Relaxed structures from a DFT study of an O vacancy near the interface of amorphous HfO2 on amorphous In3GaZn2O8

They can include metastable forms and reference structures, such as a clean host or a free molecule. Learned potentials proposed many of the starting structures, and made any amorphous part.

A periodic cell (Ga20Hf80In60O319Zn40, charge +1, net moment 1 μB), relaxed in HSE06:
519
Lattice="11 11 0 -11 11 0 0 0 26.6804" pbc="T T T"
O 4.351 5.804 0.328
In 1.721 9.257 0.291
O 4.335 16.77 0.318
In 1.719 20.245 0.26
O -5.948 11.019 0.524
O 5.037 11.055 0.566
O -7.524 8.282 0.711
O 3.486 8.302 0.733
Ga 0.83 4.076 0.75
Ga 0.824 15.087 0.768
O -0.487 5.398 0.922
O -0.493 16.406 0.917
In -1.353 1.827 0.954
In -1.371 12.829 0.961
O 0.412 7.789 1.133
Zn -5.933 12.872 1.106
Zn 5.052 12.922 1.121
O 0.413 18.787 1.112
O -3.969 5.315 1.429
Zn -4.092 7.409 1.428
Zn 6.904 7.412 1.422
O -3.975 16.321 1.424
O -3.562 9.665 1.472
O 7.431 9.677 1.461
O -2.137 7.36 1.574
O -2.141 18.366 1.565
In -1.374 9.398 1.804
In -1.391 20.409 1.792
O 0.603 2.59 1.912
O 0.713 10.207 1.937
In -9.095 11.944 1.921
O 0.59 13.604 1.923
O 0.693 21.218 1.894
O 1.947 5.069 1.956
In -6.157 9.519 1.958
In 4.846 9.532 1.98
In 1.881 11.949 1.99
O 1.935 16.065 1.994
In 3.669 6.534 2.111
In 3.657 17.525 2.098
Zn -3.784 11.403 2.299
Zn 7.212 11.427 2.278
In -2.109 16.284 2.339
In -2.101 5.277 2.35
Ga 0.739 6.458 2.409
O -7.438 13.153 2.433
O 3.546 13.169 2.441
Zn -5.067 15.126 2.423
Ga 0.733 17.471 2.403
O -1.759 11.411 2.485
O 9.23 11.42 2.486
O -4.551 13.282 2.501
O 6.431 13.296 2.53
Zn 5.952 15.152 2.472
O -1.827 3.215 2.768
O -5.628 7.629 2.755
O 5.386 7.637 2.768
O -1.836 14.223 2.771
O -7.892 10.414 2.917
O 3.113 10.413 2.971
Zn 3.022 3.822 3.26
O 2.129 7.347 3.28
Zn 3.02 14.828 3.304
O 2.117 18.372 3.262
O 4.61 5.039 3.437
O -5.238 10.709 3.548
O 4.598 16.047 3.452
O 5.783 10.71 3.555
O -0.509 5.981 3.66
In 1.553 9.232 3.749
O -0.5 16.959 3.657
In 1.521 20.263 3.69
Zn 4.244 11.874 3.827
O -0.724 9.105 3.907
Zn -6.801 11.845 3.851
O -0.758 20.1 3.88
In -0.001 3.347 4.003
Zn -3.232 13.423 3.954
Zn 7.774 13.442 3.973
In -0.01 14.4 3.99
O -3.115 5.632 4.234
O -3.096 16.641 4.233
O 0.649 1.282 4.314
O 0.657 12.315 4.296
In -1.046 11.128 4.523
In 9.93 11.12 4.528
O 1.846 3.995 4.747
In -5.254 6.593 4.663
In 5.77 6.573 4.66
In -1.778 7.396 4.664
In -1.77 18.39 4.672
O 1.845 14.961 4.806
O -3.736 8.102 4.854
O 7.269 8.094 4.903
O -2.983 11.666 4.935
O 8 11.686 4.954
In -4.384 9.937 5.318
In 6.633 9.942 5.332
O -7.545 12.316 5.511
O 3.477 12.361 5.473
O -1.211 3.668 5.636
O -1.196 14.693 5.649
O 3.855 6.876 5.735
O -9.175 9.314 5.737
O -3.922 14.072 5.665
O 7.053 14.11 5.677
O 3.805 17.913 5.676
Ga -2.921 4.664 5.845
O 1.863 9.163 5.811
Ga -2.91 15.644 5.833
In 2.604 5.229 6.222
In 1.528 12.258 6.231
In 2.583 16.277 6.239
O -6.278 9.703 6.318
O 4.731 9.723 6.332
In -9.491 12.109 6.259
O -4.688 16.461 6.32
O -4.697 5.533 6.355
O -1.138 7.938 6.549
Ga -7.676 8.476 6.512
O -0.299 11.04 6.526
O 10.623 11.023 6.537
O -1.087 18.909 6.546
Ga 3.401 8.432 6.582
Zn -5.502 14.554 6.828
Ga -6.766 11.394 6.916
Ga 4.257 11.439 6.867
In -3.376 12.41 6.939
Zn 5.501 14.621 6.88
Zn 0.294 9.162 6.964
In 7.612 12.445 6.95
Zn 0.309 20.171 6.985
O -3.558 10.348 7.189
O 7.414 10.382 7.221
O -2.193 5.312 7.434
O -5.434 12.542 7.392
O 5.555 12.597 7.399
O 3.826 4.192 7.475
O 1.003 5.501 7.461
O 3.821 15.274 7.508
O -2.221 16.32 7.451
O 0.998 16.522 7.496
In -0.456 3.954 7.662
In -0.451 14.988 7.671
O 2.724 11.361 7.85
O 0.829 2.244 7.915
Ga -1.903 7.051 7.922
O -8.29 11.272 7.912
O 0.845 13.296 7.926
Ga -1.844 18.053 7.941
O -1.942 2.311 8.082
O -1.922 13.278 8.068
Zn -4.505 16.967 8.136
Zn -4.655 6.071 8.177
O 2.781 19.113 8.239
O 3.007 8.101 8.405
In -0.684 11.547 8.557
In 10.278 11.573 8.578
O -3.491 7.564 8.743
O 7.544 7.554 8.723
O -4.639 14.99 8.779
O 6.333 15.104 8.812
O 0.541 9.72 8.867
O 0.444 20.759 8.875
Zn 1.331 6.608 9.011
Zn 1.459 17.73 8.992
In 7.022 9.645 9.091
In -3.964 9.681 9.084
O -0.656 7.011 9.273
O -0.604 18.013 9.307
In 2.643 9.957 9.432
Zn -5.567 12.282 9.407
Zn 5.414 12.347 9.408
Zn -8.897 12.922 9.365
Zn 2.108 13.045 9.381
In 4.345 4.375 9.512
In -8.401 9.777 9.533
In 4.311 15.498 9.548
O -6.01 10.359 9.564
O 4.978 10.421 9.568
O 5.343 6.311 9.728
O -1.918 10.001 9.691
O -3.697 12.143 9.726
In -2.975 14.283 9.745
In -2.988 3.368 9.77
O -0.975 4.241 9.796
O 9.005 10.046 9.763
O 7.27 12.283 9.761
O -0.987 15.225 9.787
O -5.734 6.438 9.854
O -7.013 13.393 9.887
O 3.985 13.493 9.896
O 2.691 5.586 10.163
Ga -0.477 8.758 10.256
O 2.656 16.673 10.258
Ga -0.53 19.799 10.271
In 3.738 7.347 10.446
O -0.597 1.207 10.524
O -0.555 12.182 10.498
O 1.28 7.823 10.721
O -8.721 11.431 10.747
O 2.323 11.513 10.736
O 1.301 19.049 10.729
Ga -1.221 5.899 10.794
Ga -1.236 16.893 10.779
In 6.956 7.009 11.027
In -3.988 7.074 11.003
O 1.644 2.973 11.147
O 6.55 9.021 11.108
O -3.011 5.267 11.185
O -4.335 9.098 11.156
In -2.436 11.504 11.249
O 1.634 13.998 11.188
O -3.014 16.23 11.168
In 3.775 18.183 11.166
In 8.507 11.6 11.277
O -1.895 18.641 11.33
O -1.836 7.647 11.358
O 3.509 9.101 11.413
Ga -5.84 10.121 11.527
Ga 5.105 10.108 11.542
In -0.379 3.033 11.607
O -7.433 9.147 11.552
In -0.401 14.015 11.559
O -2.486 13.649 11.743
O -2.478 2.718 11.79
Zn -10.285 11.36 11.84
Zn 0.774 11.375 11.848
In -7.46 12.887 11.923
In 3.568 12.952 11.929
In 2.061 4.815 12.04
O -0.164 9.667 12.003
O 4.027 4.028 12.087
O -0.094 5.253 12.149
O 4.024 15.082 12.137
In 2.014 15.808 12.109
O -0.262 20.675 12.09
O -5.58 11.862 12.227
O 5.387 11.866 12.236
O -0.148 16.229 12.168
O 5.302 6.724 12.475
O -5.587 6.743 12.57
In 1.485 8.411 12.722
In 1.278 19.334 12.797
Zn -2.965 4.212 12.932
Zn -2.916 15.16 12.889
O 7.97 10.662 13.011
In -1.763 8.761 13.132
O -2.844 10.681 13.065
O -0.185 12.499 13.142
In -1.952 19.78 13.082
O -0.21 1.481 13.162
Ga 5.031 5.055 13.178
O 2.566 17.603 13.177
Ga 4.981 16.09 13.297
O 2.346 6.54 13.478
O 5.078 9.813 13.611
O -8.394 11.977 13.56
O 2.588 12.044 13.55
O -5.779 9.833 13.674
O -4.576 15.06 13.758
O 6.377 15.062 13.836
O 1.233 3.873 13.852
O -0.145 7.564 13.911
Zn 5.739 7.995 13.93
O -0.359 18.505 13.862
Zn -5.089 8.04 13.997
O 1.22 14.943 13.97
O 7.631 7.734 14.089
O -3.224 7.752 14.108
Hf -4.622 11.38 14.219
Hf 6.286 11.365 14.203
Hf 0.069 5.588 14.328
Zn -7.612 10.349 14.33
Zn 3.22 10.339 14.262
O -1.743 4.624 14.378
O -1.77 15.528 14.409
Hf -0.05 16.605 14.37
Hf 1.148 13.068 14.647
Hf 1.183 2.01 14.661
Zn -1.226 11.625 14.659
Zn 9.752 11.74 14.734
O 2.214 19.77 14.65
O 4.346 5.136 14.957
O 4.298 16.293 15.021
O -5.771 12.89 15.079
O 5.175 12.888 15.134
Hf 3.116 6.659 15.341
O 0.421 10.72 15.302
Hf 3.122 18.001 15.344
O -10.539 10.95 15.394
O -2.928 11.394 15.427
O 8.009 11.461 15.387
Zn -2.703 6.735 15.593
O 4.743 7.893 15.639
Zn -2.759 17.719 15.558
O -0.568 2.448 15.663
O -6.112 7.971 15.669
O -0.568 13.331 15.68
Hf -5.128 14.83 15.742
Hf 5.784 14.873 15.806
O 1.461 16.927 15.808
O 1.537 5.536 15.926
O 5.742 10.671 16.117
O -0.949 5.989 16.194
O 3.006 10.566 16.206
O -5.16 10.75 16.184
O 2.402 13.253 16.243
O -8.543 13.37 16.207
O -1.023 16.952 16.233
O -7.898 10.718 16.284
Hf -1.748 3.893 16.395
O -4.059 5.446 16.366
O -3.471 13.776 16.368
O 7.476 13.829 16.398
Hf -1.705 14.83 16.423
O -4.071 16.436 16.367
Hf -9.645 9.745 16.67
O 2.119 7.837 16.807
Hf 1.185 9.729 16.812
Hf 4.239 12.113 16.821
Hf -6.665 12.21 16.842
O -3.375 7.929 17.097
O 7.581 7.928 17.057
Hf -5.204 8.932 17.201
Hf 5.731 8.881 17.155
Hf -3.201 11.909 17.334
Hf 7.769 11.941 17.319
O -6.295 14.373 17.308
O 4.542 14.373 17.331
O 2.464 18.828 17.253
O -0.234 19.292 17.378
O -0.317 8.275 17.49
O 0.076 4.109 17.616
Hf 0.584 6.394 17.59
O 0.147 15.099 17.562
Hf 0.634 17.428 17.636
O -1.506 10.688 17.724
O 9.444 10.699 17.66
Hf 1.974 3.341 17.86
Hf 2.03 14.298 17.901
O -2.352 4.702 18.183
O -2.359 15.65 18.186
O -1.794 2.082 18.265
Hf -3.93 6.023 18.337
O -5.061 12.273 18.321
O 5.898 12.259 18.275
O -1.755 13.087 18.272
Hf -3.902 16.992 18.331
Hf -1.996 19.822 18.33
O -5.709 7.393 18.433
O 5.245 7.382 18.432
Hf -2.022 8.819 18.438
O -6.513 9.907 18.523
O 4.469 9.894 18.526
O -3.795 10.042 18.527
O 7.177 10.028 18.484
O -9.731 10.686 18.465
O 1.253 10.7 18.558
O 2.169 5.197 18.687
O 3.332 12.829 18.672
O -7.657 12.934 18.666
O 2.166 16.169 18.709
O 0.875 2.15 19.102
Hf -0.534 0.58 19.224
O 0.885 13.175 19.161
Hf -0.543 11.598 19.299
O -5.023 15.804 19.311
O 5.964 15.767 19.258
Hf -0.965 3.692 19.428
Hf -7.386 8.163 19.395
Hf -5.772 13.998 19.441
Hf 5.201 13.977 19.426
Hf -0.939 14.7 19.436
O -0.291 5.94 19.498
O -2.691 7.18 19.536
O -0.317 16.879 19.489
O -2.66 18.191 19.48
Hf 3.763 8.197 19.613
O 1.504 18.732 19.742
O 1.643 7.794 19.76
Hf -5.119 10.714 20.038
Hf 5.905 10.754 20.006
O -1.001 20.499 19.981
O -0.998 9.501 20.073
Hf -8.521 11.703 20.069
Hf 2.477 11.717 20.155
O -4.188 13.432 20.51
O 6.803 13.401 20.476
Hf 1.555 5.812 20.612
Hf 1.531 16.795 20.63
O 3.628 17.569 20.647
O -1.179 1.968 20.707
O -2.31 4.523 20.709
O 3.68 6.511 20.694
O -8.296 9.738 20.732
O -6.505 12.048 20.711
O 4.502 12.053 20.738
O -1.193 12.987 20.737
O -2.309 15.523 20.706
O -5.944 9.038 20.898
O 2.737 9.79 20.85
O 0.475 4.029 21.014
O 5.086 9.059 20.967
O -10.376 11.208 20.989
Hf -1.679 6.351 21.146
O 0.615 11.225 21.058
O 4.31 14.7 21.142
O 0.458 15.029 21.062
Hf -1.699 17.354 21.133
Hf 0.725 9.102 21.224
O -6.673 14.694 21.179
Hf 0.701 20.092 21.177
O -3.68 10.627 21.38
O 7.323 10.641 21.352
O -8.704 12.946 21.705
O 2.287 12.976 21.758
O 0.142 7.022 21.856
O 0.108 17.998 21.865
Hf -3.51 14.485 21.985
Hf 7.477 14.47 21.96
Hf 0.318 2.175 22.069
O -2.927 7.621 22.108
Hf 0.294 13.189 22.12
O -2.958 18.62 22.089
Hf 4.405 16.514 22.222
Hf 4.4 5.478 22.291
O -4.573 5.208 22.378
O -4.579 16.213 22.402
O 2.25 5.638 22.532
O 2.265 16.651 22.526
Hf -7.102 9.148 22.592
Hf 8.215 9.535 22.649
Hf 3.894 9.198 22.698
Hf -2.766 9.533 22.669
Hf -6.847 13.144 22.653
Hf 4.149 13.186 22.676
O -0.748 9.406 22.831
O 1.958 19.576 22.811
O -0.776 20.414 22.785
O 1.975 8.58 22.868
O -2.107 5.383 23.066
O -6.779 11.038 23.112
O -2.126 16.378 23.067
O 4.199 11.096 23.17
O 6.193 13.366 23.247
O -2.123 2.639 23.268
O -6.203 7.38 23.258
O 4.79 7.408 23.301
O -4.8 13.361 23.256
O -2.091 13.633 23.277
O 4.047 15.077 23.63
O 0.59 0.695 23.706
O 4.026 4.03 23.668
O 0.417 3.263 23.811
Hf -3.71 6.589 23.798
Hf 1.357 6.864 23.825
O 0.601 11.706 23.755
O 0.428 14.281 23.848
Hf -3.718 17.593 23.8
Hf 1.357 17.877 23.815
O 8.616 10.926 24.238
O -3.699 8.65 24.265
O 7.301 8.656 24.256
O -2.369 10.923 24.251
Hf -1.287 4.232 24.553
O -7.801 12.805 24.552
O 3.22 12.887 24.608
Hf -1.289 15.239 24.563
Hf -0.475 10.259 24.714
Hf -3.455 12.705 24.67
Hf 7.537 12.719 24.674
Hf -0.483 21.263 24.677
O -7.247 9.205 24.839
O -0.05 5.918 24.918
O 3.763 9.251 24.883
O -4.856 11.2 24.939
O -0.057 16.931 24.907
O -5.224 5.823 24.997
O 5.761 5.817 24.994
O 2.824 6.318 25.043
O 6.141 11.212 24.963
O 2.817 17.317 25.035
Hf 1.17 1.912 25.246
O 0.595 19.523 25.233
O 0.602 8.517 25.266
Hf -6.865 11.116 25.262
Hf 4.133 11.176 25.316
Hf 1.163 12.921 25.294
O -2.964 3.52 25.485
O -2.558 6.244 25.474
O -2.973 14.516 25.476
O -2.568 17.24 25.478
Hf 3.846 4.358 25.628
Hf -6.5 7.396 25.585
Hf 4.503 7.413 25.597
Hf 3.839 15.335 25.6
Hf -3.696 9.9 26.079
Hf 7.315 9.904 26.068
O -0.142 0.581 26.182
O -0.404 3.132 26.205
O -1.693 9.158 26.224
O -0.15 11.58 26.224
O -0.42 14.134 26.221
O -1.69 20.162 26.21
O 2.163 3.514 26.278
Zn -4.248 4.695 26.309
O 2.15 14.543 26.295
Zn -4.241 15.698 26.302
Hf -0.957 7.121 26.369
O -5.743 14.213 26.434
O 5.27 14.19 26.388
Hf -0.96 18.128 26.358
O 6.062 8.315 26.545
O -8.613 11.293 26.508
O 2.376 11.32 26.536
O -4.951 8.312 26.555
O -3.048 11.971 26.628
O 7.968 11.974 26.627
